Relaxed structures from a DFT study of these cases:
- the etch reaction 1/2 Cr2O3(s) + 3 Hacac(g) → Cr(acac)3(g) + 1.5 H2O(g) of bulk Cr2O3 (R-3c)
- a top Cr atom (originally bonded to 5 O) carrying 3 acac (the surface has 3 H on its O atoms) on bare Cr2O3(01-12)
- a top Cr atom (originally bonded to 5 O) carrying 2 acac (the surface has 2 H on its O atoms) on bare Cr2O3(01-12)
- the reaction Cr* + 3 Hacac(g) → Cr vacancy holding 3 H + Cr(acac)3(g) at a top Cr atom (originally bonded to 5 O) on bare Cr2O3(01-12)
- the reaction Cr(acac)3* + 3 H* (on O) → Cr vacancy holding 3 H + Cr(acac)3(g) at a top Cr atom (originally bonded to 5 O) on bare Cr2O3(01-12)
- the reaction Cr(acac)2* + Hacac(g) → Cr(acac)3* + H* (on O) at a top Cr atom (originally bonded to 5 O) on bare Cr2O3(01-12)

They can include metastable forms and reference structures, such as a clean host or a free molecule. Learned potentials proposed many of the starting structures, and made any amorphous part.

A slab (C10Cr60H16O94), relaxed in r2SCAN+rVV10 with the first 40 atoms held:
180
Lattice="11.2224 0 0 0.7753 11.764 0 0 0 30" pbc="T T F"
O 6.699 0.381 6.001
O 8.781 2.297 6
O 2.366 2.734 6.001
O 4.447 4.649 6.001
O 9.254 5.087 6.001
O 11.336 7.002 6
O 4.92 7.439 6.001
O 7.002 9.354 6
O 11.809 9.793 6
O 2.668 11.708 6
Cr 8.528 0.431 6.454
Cr 0.94 1.505 6.454
Cr 4.194 2.784 6.455
Cr 7.828 3.858 6.454
Cr 11.083 5.137 6.454
Cr 3.494 6.21 6.454
Cr 6.749 7.489 6.454
Cr 10.383 8.564 6.454
Cr 2.415 9.842 6.454
Cr 6.048 10.916 6.454
O 10.481 0.625 7.013
O 4.371 0.895 7.015
O 6.147 2.977 7.014
O 11.26 3.249 7.014
O 1.813 5.33 7.013
O 6.926 5.601 7.015
O 8.702 7.683 7.013
O 2.592 7.954 7.014
O 4.368 10.035 7.013
O 9.481 10.307 7.014
Cr 6.224 1.165 7.738
Cr 9.699 2.325 7.737
Cr 1.89 3.519 7.738
Cr 5.364 4.678 7.737
Cr 8.779 5.871 7.738
Cr 1.031 7.031 7.737
Cr 4.445 8.223 7.737
Cr 7.92 9.383 7.737
Cr 11.334 10.577 7.737
Cr 3.585 11.736 7.737
O 8.145 1.102 8.208
O 1.71 1.55 8.209
O 3.81 3.456 8.208
O 8.599 3.901 8.207
O 10.701 5.804 8.207
O 4.264 6.255 8.21
O 6.365 8.162 8.206
O 11.156 8.61 8.204
O 2.031 10.515 8.204
O 6.822 10.96 8.206
O 5.559 1.517 9.572
O 10.355 1.959 9.574
O 1.225 3.866 9.58
O 6.016 4.316 9.579
O 8.116 6.219 9.576
O 1.693 6.652 9.557
O 3.782 8.572 9.576
O 8.575 9.022 9.572
O 10.671 10.929 9.575
O 4.242 11.374 9.573
Cr 8.823 0.728 10.002
Cr 1.029 1.916 10.006
Cr 4.487 3.086 10.003
Cr 7.915 4.27 10.003
Cr 11.381 5.439 10.007
Cr 3.576 6.625 10.015
Cr 7.045 7.789 10.003
Cr 10.472 8.97 9.994
Cr 2.711 10.136 9.993
Cr 6.139 11.322 10.001
O 1.131 0.088 10.691
O 2.901 2.171 10.691
O 8.017 2.44 10.691
O 9.792 4.521 10.693
O 3.677 4.792 10.698
O 5.459 6.873 10.697
O 10.56 7.139 10.659
O 1.124 9.235 10.681
O 6.24 9.498 10.698
O 8.013 11.583 10.693
Cr 3.003 0.346 11.372
Cr 6.428 1.529 11.371
Cr 9.894 2.695 11.373
Cr 2.088 3.885 11.386
Cr 5.546 5.054 11.389
Cr 8.994 6.236 11.383
Cr 1.208 7.405 11.376
Cr 4.657 8.57 11.397
Cr 8.109 9.754 11.389
Cr 11.548 10.934 11.379
O 4.9 0.296 11.803
O 9.694 0.742 11.813
O 0.562 2.649 11.826
O 5.355 3.094 11.813
O 7.453 5 11.813
O 1.022 5.452 11.834
O 3.115 7.369 11.836
O 7.919 7.801 11.802
O 10.021 9.698 11.81
O 3.583 10.152 11.794
O 11.732 7.755 13.082
O 2.304 0.698 13.186
O 7.113 1.153 13.168
O 9.205 3.05 13.172
O 2.772 3.452 13.168
O 4.835 5.414 13.182
O 9.674 5.859 13.192
O 5.329 8.208 13.188
O 7.451 10.118 13.193
O 0.988 10.576 13.193
Cr 9.016 1.086 13.632
Cr 4.69 3.443 13.639
Cr 8.108 4.624 13.624
Cr 7.246 8.179 13.628
Cr 10.734 9.271 13.564
Cr 2.914 10.491 13.582
Cr 6.352 11.67 13.627
Cr 1.218 2.285 13.665
Cr 0.441 5.924 13.671
Cr 3.71 6.999 13.717
O 4.759 1.621 14.348
O 6.547 3.706 14.347
O 2.246 5.955 14.347
O 7.306 6.332 14.314
O 9.146 8.409 14.335
O 4.774 10.771 14.316
O 9.887 11.018 14.315
O 10.87 1.35 14.387
O 0.441 4.019 14.42
O 3.049 8.757 14.484
Cr 3.142 0.72 14.904
Cr 6.715 1.816 14.918
Cr 9.973 3.12 14.914
Cr 2.414 4.166 14.895
Cr 5.638 5.452 14.912
Cr 9.162 6.533 14.888
Cr 4.994 8.9 14.976
Cr 8.259 10.153 15.027
Cr 11.684 11.277 14.976
O 8.544 1.882 15.381
O 2.153 2.251 15.397
O 4.235 4.211 15.4
O 9.009 4.674 15.402
O 4.713 7.002 15.404
O 6.838 8.883 15.393
O 11.727 9.247 15.433
O 2.392 11.172 15.377
O 7.233 11.725 15.372
O 11.015 6.709 15.478
H 11.428 8.306 15.608
H 11.349 6.156 16.191
Cr 2.335 9.381 16.192
O 4.214 9.489 16.831
O 9.031 9.918 16.841
H 9.533 0.474 16.992
O 2.152 7.632 17.052
H 1.215 1.479 17.182
C 10.901 11.342 17.185
C 10.13 10.137 17.396
H 3.238 5.056 17.497
H 6.75 9.201 17.627
C 0.987 11.455 17.721
O 1.75 10.441 17.848
C 2.961 7.101 17.868
H 11.142 8.334 17.919
C 4.692 8.859 17.878
C 0.76 1.034 18.081
H 1.629 5.449 18.155
C 2.694 5.673 18.226
H 11.206 1.708 18.444
C 4.097 7.738 18.414
C 10.54 9.103 18.41
C 5.982 9.387 18.387
H 5.916 10.472 18.498
H 1.547 0.917 18.825
H 9.631 8.637 18.788
H 3.065 5.415 19.216
H 4.617 7.233 19.216
H 11.143 9.511 19.218
H 6.267 8.925 19.33

A slab (C15Cr60H24O96), relaxed in r2SCAN+rVV10 with the first 40 atoms held:
195
Lattice="11.2224 0 0 0.7753 11.764 0 0 0 30" pbc="T T F"
O 6.699 0.381 6.001
O 8.781 2.297 6
O 2.366 2.734 6.001
O 4.447 4.649 6.001
O 9.254 5.087 6.001
O 11.336 7.002 6
O 4.92 7.439 6.001
O 7.002 9.354 6
O 11.809 9.793 6
O 2.668 11.708 6
Cr 8.528 0.431 6.454
Cr 0.94 1.505 6.454
Cr 4.194 2.784 6.455
Cr 7.828 3.858 6.454
Cr 11.083 5.137 6.454
Cr 3.494 6.21 6.454
Cr 6.749 7.489 6.454
Cr 10.383 8.564 6.454
Cr 2.415 9.842 6.454
Cr 6.048 10.916 6.454
O 10.481 0.625 7.013
O 4.371 0.895 7.015
O 6.147 2.977 7.014
O 11.26 3.249 7.014
O 1.813 5.33 7.013
O 6.926 5.601 7.015
O 8.702 7.683 7.013
O 2.592 7.954 7.014
O 4.368 10.035 7.013
O 9.481 10.307 7.014
Cr 6.224 1.165 7.738
Cr 9.699 2.325 7.737
Cr 1.89 3.519 7.738
Cr 5.364 4.678 7.737
Cr 8.779 5.871 7.738
Cr 1.031 7.031 7.737
Cr 4.445 8.223 7.737
Cr 7.92 9.383 7.737
Cr 11.334 10.577 7.737
Cr 3.585 11.736 7.737
O 8.144 1.104 8.207
O 1.711 1.551 8.206
O 3.811 3.457 8.206
O 8.599 3.903 8.209
O 10.7 5.803 8.207
O 4.268 6.255 8.207
O 6.367 8.16 8.209
O 11.154 8.609 8.202
O 2.033 10.514 8.204
O 6.822 10.96 8.207
O 5.56 1.51 9.574
O 10.35 1.96 9.572
O 1.224 3.868 9.576
O 6.017 4.313 9.578
O 8.115 6.219 9.583
O 1.692 6.647 9.553
O 3.794 8.568 9.585
O 8.563 9.019 9.58
O 10.66 10.928 9.564
O 4.247 11.367 9.564
Cr 8.819 0.728 10.003
Cr 1.027 1.918 10.002
Cr 4.486 3.079 10.001
Cr 7.917 4.269 10.006
Cr 11.375 5.433 10.006
Cr 3.579 6.617 10.003
Cr 7.041 7.786 10.013
Cr 10.463 8.971 9.994
Cr 2.714 10.135 9.994
Cr 6.14 11.316 10.007
O 1.132 0.087 10.679
O 2.899 2.172 10.683
O 8.013 2.439 10.692
O 9.787 4.524 10.7
O 3.682 4.79 10.698
O 5.456 6.868 10.71
O 10.55 7.137 10.655
O 1.12 9.233 10.669
O 6.236 9.493 10.713
O 8.013 11.575 10.697
Cr 3.01 0.347 11.36
Cr 6.428 1.519 11.376
Cr 9.89 2.694 11.375
Cr 2.091 3.882 11.395
Cr 5.551 5.04 11.384
Cr 8.987 6.24 11.397
Cr 1.187 7.404 11.364
Cr 4.66 8.573 11.414
Cr 8.111 9.749 11.404
Cr 11.537 10.936 11.36
O 4.905 0.286 11.814
O 9.692 0.74 11.809
O 0.56 2.654 11.81
O 5.348 3.083 11.809
O 7.453 4.997 11.819
O 1.007 5.456 11.839
O 3.11 7.354 11.806
O 7.899 7.798 11.824
O 10.016 9.695 11.801
O 3.591 10.156 11.795
O 11.719 7.744 13.07
O 1.008 10.572 13.142
O 2.326 0.731 13.15
O 7.118 1.133 13.168
O 9.202 3.05 13.174
O 2.767 3.48 13.176
O 4.845 5.401 13.186
O 9.666 5.871 13.217
O 7.454 10.102 13.222
O 5.282 8.217 13.262
Cr 9.032 1.066 13.642
Cr 1.222 2.312 13.647
Cr 4.655 3.407 13.63
Cr 8.123 4.622 13.626
Cr 3.696 6.961 13.6
Cr 10.735 9.259 13.599
Cr 2.919 10.555 13.59
Cr 6.356 11.66 13.647
Cr 0.44 5.929 13.665
Cr 7.206 8.174 13.661
O 6.551 3.696 14.33
O 2.247 5.983 14.293
O 2.971 8.704 14.292
O 9.915 11.01 14.339
O 10.877 1.366 14.355
O 4.789 1.613 14.375
O 0.418 4.034 14.38
O 7.286 6.32 14.352
O 9.119 8.382 14.35
O 4.77 10.77 14.365
H 2.132 8.655 14.816
Cr 3.086 0.759 14.908
Cr 6.738 1.801 14.912
Cr 9.989 3.11 14.911
Cr 5.657 5.34 14.904
Cr 9.151 6.515 14.932
Cr 11.828 11.249 14.889
Cr 2.347 4.184 15.002
Cr 8.309 10.095 15.03
Cr 4.87 8.968 15.079
O 11.756 9.323 15.264
O 2.426 11.315 15.325
O 8.564 1.867 15.392
O 2.108 2.274 15.391
O 4.246 4.174 15.399
O 8.999 4.657 15.409
O 6.753 8.906 15.417
O 7.285 11.701 15.373
O 4.616 6.947 15.484
O 10.962 6.755 15.66
H 3.893 6.771 16.107
H 11.344 6.056 16.224
O 1.804 4.835 16.775
Cr 11.315 8.479 16.835
O 3.872 9.328 16.79
O 9.427 9.657 16.796
H 5.831 11.151 16.933
O 1.593 7.403 17.431
H 8.642 0.418 17.474
H 7.761 11.706 17.456
H 3.852 3.231 17.564
C 4.026 10.26 17.634
O 0.793 10.086 17.765
C 2.357 4.677 17.907
C 5.431 10.729 17.865
H 2.295 2.551 17.965
C 9.119 10.147 17.959
C 8.689 11.569 18.012
H 6.068 9.866 18.078
H 10.991 0.996 18.161
C 2.987 3.354 18.223
O 10.324 7.52 18.3
C 1.599 10.917 18.29
C 3.003 10.929 18.339
C 1.928 7.015 18.604
H 5.515 11.464 18.664
C 0.131 0.325 18.949
C 2.375 5.713 18.853
H 7.799 0.154 19.037
H 3.385 11.725 18.966
C 9.16 9.393 19.13
C 9.602 8.064 19.191
H 3.298 3.285 19.265
H 11.257 11.739 19.503
H 0.789 0.897 19.6
H 2.682 8.743 19.586
C 1.913 7.984 19.749
H 2.757 5.493 19.84
H 0.962 8.516 19.791
H 8.661 6.35 19.999
H 8.739 9.836 20.022
C 9.248 7.197 20.361
H 2.097 7.483 20.697
H 10.161 6.785 20.798
H 8.679 7.731 21.119

A slab (C15Cr60H24O96), relaxed in r2SCAN+rVV10 with the first 40 atoms held:
195
Lattice="11.2224 0 0 0.7753 11.764 0 0 0 30" pbc="T T F"
O 6.699 0.381 6.001
O 8.781 2.297 6
O 2.366 2.734 6.001
O 4.447 4.649 6.001
O 9.254 5.087 6.001
O 11.336 7.002 6
O 4.92 7.439 6.001
O 7.002 9.354 6
O 11.809 9.793 6
O 2.668 11.708 6
Cr 8.528 0.431 6.454
Cr 0.94 1.505 6.454
Cr 4.194 2.784 6.455
Cr 7.828 3.858 6.454
Cr 11.083 5.137 6.454
Cr 3.494 6.21 6.454
Cr 6.749 7.489 6.454
Cr 10.383 8.564 6.454
Cr 2.415 9.842 6.454
Cr 6.048 10.916 6.454
O 10.481 0.625 7.013
O 4.371 0.895 7.015
O 6.147 2.977 7.014
O 11.26 3.249 7.014
O 1.813 5.33 7.013
O 6.926 5.601 7.015
O 8.702 7.683 7.013
O 2.592 7.954 7.014
O 4.368 10.035 7.013
O 9.481 10.307 7.014
Cr 6.224 1.165 7.738
Cr 9.699 2.325 7.737
Cr 1.89 3.519 7.738
Cr 5.364 4.678 7.737
Cr 8.779 5.871 7.738
Cr 1.031 7.031 7.737
Cr 4.445 8.223 7.737
Cr 7.92 9.383 7.737
Cr 11.334 10.577 7.737
Cr 3.585 11.736 7.737
O 8.146 1.101 8.208
O 1.712 1.549 8.206
O 3.811 3.455 8.207
O 8.599 3.901 8.208
O 10.698 5.807 8.203
O 4.265 6.255 8.208
O 6.367 8.162 8.207
O 11.153 8.612 8.207
O 2.032 10.515 8.205
O 6.823 10.961 8.206
O 5.562 1.512 9.577
O 10.351 1.961 9.578
O 1.223 3.869 9.567
O 6.02 4.316 9.576
O 8.116 6.218 9.578
O 1.688 6.663 9.559
O 3.784 8.574 9.574
O 8.576 9.021 9.579
O 10.676 10.928 9.586
O 4.248 11.365 9.568
Cr 8.822 0.724 9.997
Cr 1.031 1.915 9.998
Cr 4.491 3.086 9.999
Cr 7.917 4.274 10.005
Cr 11.381 5.445 10.002
Cr 3.573 6.627 10.01
Cr 7.046 7.785 10.007
Cr 10.472 8.97 10.005
Cr 2.714 10.136 9.998
Cr 6.141 11.314 10.003
O 1.131 0.087 10.691
O 2.903 2.169 10.679
O 8.017 2.438 10.692
O 9.792 4.518 10.693
O 3.684 4.793 10.686
O 5.456 6.875 10.695
O 10.558 7.141 10.667
O 1.125 9.236 10.687
O 6.245 9.496 10.705
O 8.018 11.576 10.696
Cr 3.007 0.338 11.368
Cr 6.43 1.52 11.369
Cr 9.889 2.703 11.371
Cr 2.093 3.893 11.362
Cr 5.551 5.057 11.386
Cr 8.996 6.232 11.4
Cr 1.198 7.413 11.392
Cr 4.648 8.577 11.394
Cr 8.116 9.745 11.398
Cr 11.559 10.918 11.395
O 4.909 0.281 11.811
O 9.699 0.736 11.809
O 0.562 2.657 11.802
O 5.365 3.091 11.807
O 7.453 5 11.819
O 1.025 5.457 11.806
O 3.11 7.371 11.814
O 7.913 7.798 11.81
O 10.027 9.698 11.836
O 3.58 10.153 11.802
O 2.312 0.712 13.149
O 2.792 3.466 13.136
O 11.714 7.777 13.107
O 7.125 1.135 13.171
O 9.198 3.031 13.198
O 4.842 5.414 13.176
O 9.653 5.862 13.2
O 5.328 8.215 13.182
O 7.465 10.112 13.212
O 0.993 10.55 13.221
Cr 9.038 1.051 13.576
Cr 1.251 2.293 13.61
Cr 4.699 3.461 13.621
Cr 8.124 4.643 13.635
Cr 0.42 5.929 13.642
Cr 7.243 8.159 13.645
Cr 10.699 9.274 13.625
Cr 2.915 10.465 13.637
Cr 6.349 11.644 13.631
Cr 3.682 7.026 13.693
O 10.881 1.374 14.304
O 4.773 1.629 14.318
O 0.445 4.014 14.344
O 2.241 5.962 14.307
O 7.303 6.322 14.344
O 9.117 8.401 14.345
O 6.554 3.699 14.358
O 3.031 8.734 14.412
O 4.779 10.779 14.354
O 9.91 11.046 14.387
Cr 3.092 0.74 14.884
Cr 6.615 1.807 14.877
Cr 10.076 3.131 14.884
Cr 2.432 4.192 14.858
Cr 5.632 5.463 14.912
Cr 4.917 8.886 14.921
Cr 9.172 6.527 15.002
Cr 8.262 10.1 15.04
Cr 11.825 11.332 14.965
O 2.147 2.296 15.366
O 4.233 4.215 15.389
O 9.035 4.605 15.408
O 11.059 6.502 15.438
O 4.682 7.008 15.402
H 1.222 8.891 15.411
O 6.78 8.906 15.39
O 2.448 11.313 15.371
O 7.24 11.729 15.401
O 8.527 1.828 15.462
O 11.602 9.387 15.547
H 8.711 1.066 16.031
H 11.171 5.731 16.003
H 0.595 2.149 16.549
H 4.009 10.157 16.707
O 8.784 7.212 16.796
O 9.078 9.885 16.977
O 11.232 11.704 16.968
H 10.186 2.782 17.115
H 7.222 5.313 17.247
H 5.89 6.529 17.224
C 11.097 2.215 17.381
H 3.043 6.898 17.361
H 4.692 8.596 17.363
C 3.997 9.422 17.526
Cr 11.076 9.708 17.452
C 7.821 7.333 17.573
C 2.26 7.606 17.596
H 1.488 5.065 17.688
C 6.825 6.219 17.714
C 2.581 8.957 17.666
H 7.063 11.511 17.686
C 10.686 0.858 17.856
C 0.978 7.145 17.916
C 8.16 9.746 17.927
O 1.726 9.886 17.886
H 10.973 5.396 18.037
O 11.168 7.877 18.047
H 0.338 2.776 18.191
C 0.782 5.692 18.239
C 7.62 8.544 18.303
H 4.308 9.977 18.416
C 7.637 11.027 18.486
H 8.46 11.7 18.738
H 6.585 6.023 18.762
H 6.84 8.559 19.053
C 10.517 0.675 19.223
H 0.973 5.534 19.304
O 10.621 10.166 19.298
H 7 10.871 19.356
H 10.702 1.537 19.848
C 10.847 11.272 19.867
C 10.565 11.306 21.34
H 9.486 11.223 21.488
H 10.144 0.456 21.812
H 11.02 10.436 21.813

A slab (C15Cr60H24O96), relaxed in r2SCAN+rVV10 with the first 40 atoms held:
195
Lattice="11.2224 0 0 0.7753 11.764 0 0 0 30" pbc="T T F"
O 6.699 0.381 6.001
O 8.781 2.297 6
O 2.366 2.734 6.001
O 4.447 4.649 6.001
O 9.254 5.087 6.001
O 11.336 7.002 6
O 4.92 7.439 6.001
O 7.002 9.354 6
O 11.809 9.793 6
O 2.668 11.708 6
Cr 8.528 0.431 6.454
Cr 0.94 1.505 6.454
Cr 4.194 2.784 6.455
Cr 7.828 3.858 6.454
Cr 11.083 5.137 6.454
Cr 3.494 6.21 6.454
Cr 6.749 7.489 6.454
Cr 10.383 8.564 6.454
Cr 2.415 9.842 6.454
Cr 6.048 10.916 6.454
O 10.481 0.625 7.013
O 4.371 0.895 7.015
O 6.147 2.977 7.014
O 11.26 3.249 7.014
O 1.813 5.33 7.013
O 6.926 5.601 7.015
O 8.702 7.683 7.013
O 2.592 7.954 7.014
O 4.368 10.035 7.013
O 9.481 10.307 7.014
Cr 6.224 1.165 7.738
Cr 9.699 2.325 7.737
Cr 1.89 3.519 7.738
Cr 5.364 4.678 7.737
Cr 8.779 5.871 7.738
Cr 1.031 7.031 7.737
Cr 4.445 8.223 7.737
Cr 7.92 9.383 7.737
Cr 11.334 10.577 7.737
Cr 3.585 11.736 7.737
O 8.145 1.103 8.207
O 1.711 1.55 8.208
O 3.811 3.457 8.207
O 8.599 3.902 8.208
O 10.701 5.804 8.206
O 4.267 6.255 8.208
O 6.365 8.16 8.206
O 11.157 8.61 8.202
O 2.033 10.514 8.206
O 6.82 10.96 8.208
O 5.557 1.512 9.573
O 10.355 1.96 9.572
O 1.233 3.866 9.582
O 6.02 4.311 9.578
O 8.117 6.217 9.58
O 1.692 6.656 9.557
O 3.788 8.57 9.583
O 8.57 9.014 9.57
O 10.669 10.929 9.573
O 4.241 11.369 9.572
Cr 8.823 0.73 10.002
Cr 1.031 1.917 10.007
Cr 4.485 3.081 10.002
Cr 7.922 4.27 10.006
Cr 11.384 5.436 10.005
Cr 3.577 6.618 10.003
Cr 7.041 7.779 10.002
Cr 10.47 8.971 9.994
Cr 2.71 10.135 10
Cr 6.136 11.319 10.003
O 1.126 0.085 10.694
O 2.903 2.168 10.693
O 8.016 2.44 10.693
O 9.794 4.522 10.693
O 3.687 4.791 10.702
O 5.457 6.868 10.705
O 10.559 7.14 10.661
O 1.12 9.236 10.683
O 6.234 9.493 10.696
O 8.012 11.578 10.689
Cr 3 0.342 11.372
Cr 6.427 1.525 11.371
Cr 9.899 2.698 11.374
Cr 2.1 3.88 11.404
Cr 5.561 5.041 11.381
Cr 9.001 6.233 11.399
Cr 1.188 7.408 11.381
Cr 4.658 8.574 11.405
Cr 8.111 9.747 11.372
Cr 11.534 10.932 11.381
O 4.896 0.295 11.814
O 9.691 0.744 11.808
O 0.567 2.653 11.819
O 5.349 3.085 11.81
O 7.462 4.999 11.822
O 1.022 5.455 11.824
O 3.113 7.356 11.812
O 7.9 7.794 11.803
O 10.011 9.695 11.797
O 3.579 10.15 11.806
O 11.73 7.769 13.098
O 2.31 0.709 13.171
O 7.095 1.148 13.169
O 9.219 3.07 13.169
O 2.773 3.476 13.2
O 4.867 5.399 13.185
O 9.684 5.877 13.209
O 5.278 8.213 13.243
O 7.401 10.111 13.162
O 0.975 10.556 13.197
Cr 9.016 1.103 13.628
Cr 4.663 3.41 13.636
Cr 8.158 4.651 13.632
Cr 3.716 6.952 13.597
Cr 7.209 8.148 13.624
Cr 10.688 9.267 13.614
Cr 2.89 10.532 13.611
Cr 6.319 11.686 13.643
Cr 1.225 2.309 13.661
Cr 0.463 5.928 13.66
O 6.575 3.697 14.325
O 2.286 5.965 14.296
O 9.081 8.406 14.295
O 2.973 8.687 14.346
O 9.844 11.058 14.31
O 10.87 1.367 14.35
O 4.761 1.612 14.387
O 0.442 4.026 14.387
O 7.325 6.333 14.363
O 4.754 10.765 14.375
Cr 3.062 0.735 14.932
Cr 6.73 1.811 14.919
Cr 9.999 3.12 14.912
Cr 5.699 5.335 14.895
H 2.175 8.552 14.888
Cr 8.215 10.144 14.888
Cr 11.742 11.263 14.924
Cr 2.363 4.188 15.035
Cr 9.222 6.557 14.977
Cr 4.923 8.959 15.076
O 2.378 11.262 15.333
O 8.554 1.887 15.382
O 2.102 2.262 15.42
O 4.273 4.181 15.405
O 9.036 4.672 15.414
O 6.784 8.917 15.383
O 11.365 9.388 15.427
O 7.265 11.712 15.379
O 11.159 6.649 15.509
O 4.665 6.939 15.456
H 11.44 5.956 16.138
H 3.984 6.777 16.125
O 1.771 4.859 16.832
O 9.154 7.424 16.815
Cr 11.107 8.294 16.924
O 4.319 9.16 16.919
H 6.441 6.857 16.975
H 7.554 5.456 17.122
H 6.107 11.185 17.097
H 11.196 11.217 17.194
H 0.574 0.601 17.423
H 3.934 3.502 17.544
O 1.583 9.129 17.537
C 7.185 6.363 17.613
C 4.335 10.16 17.719
C 8.305 7.332 17.773
C 1.87 10.329 17.825
C 0.861 11.46 17.787
H 2.536 2.52 17.876
C 2.17 4.595 18.011
C 5.66 10.791 18.019
O 11.455 6.779 18.131
C 3.071 3.413 18.21
O 10.252 9.437 18.248
C 3.17 10.713 18.231
H 6.346 10.016 18.37
H 6.72 6.127 18.568
H 3.258 11.666 18.74
H 5.582 11.584 18.763
H 11.696 11.656 18.791
C 8.369 8.151 18.899
C 9.265 9.211 19.023
C 1.822 5.379 19.13
C 0.973 6.487 19.126
H 3.383 3.302 19.247
H 7.594 8.043 19.644
H 8.843 11.189 19.653
H 2.3 5.126 20.067
H 1.249 8.368 20.054
C 9.078 10.225 20.112
C 0.886 7.375 20.333
H 11.062 7.48 20.631
H 10.012 10.349 20.664
H 8.277 9.953 20.796
H 1.472 7.002 21.17
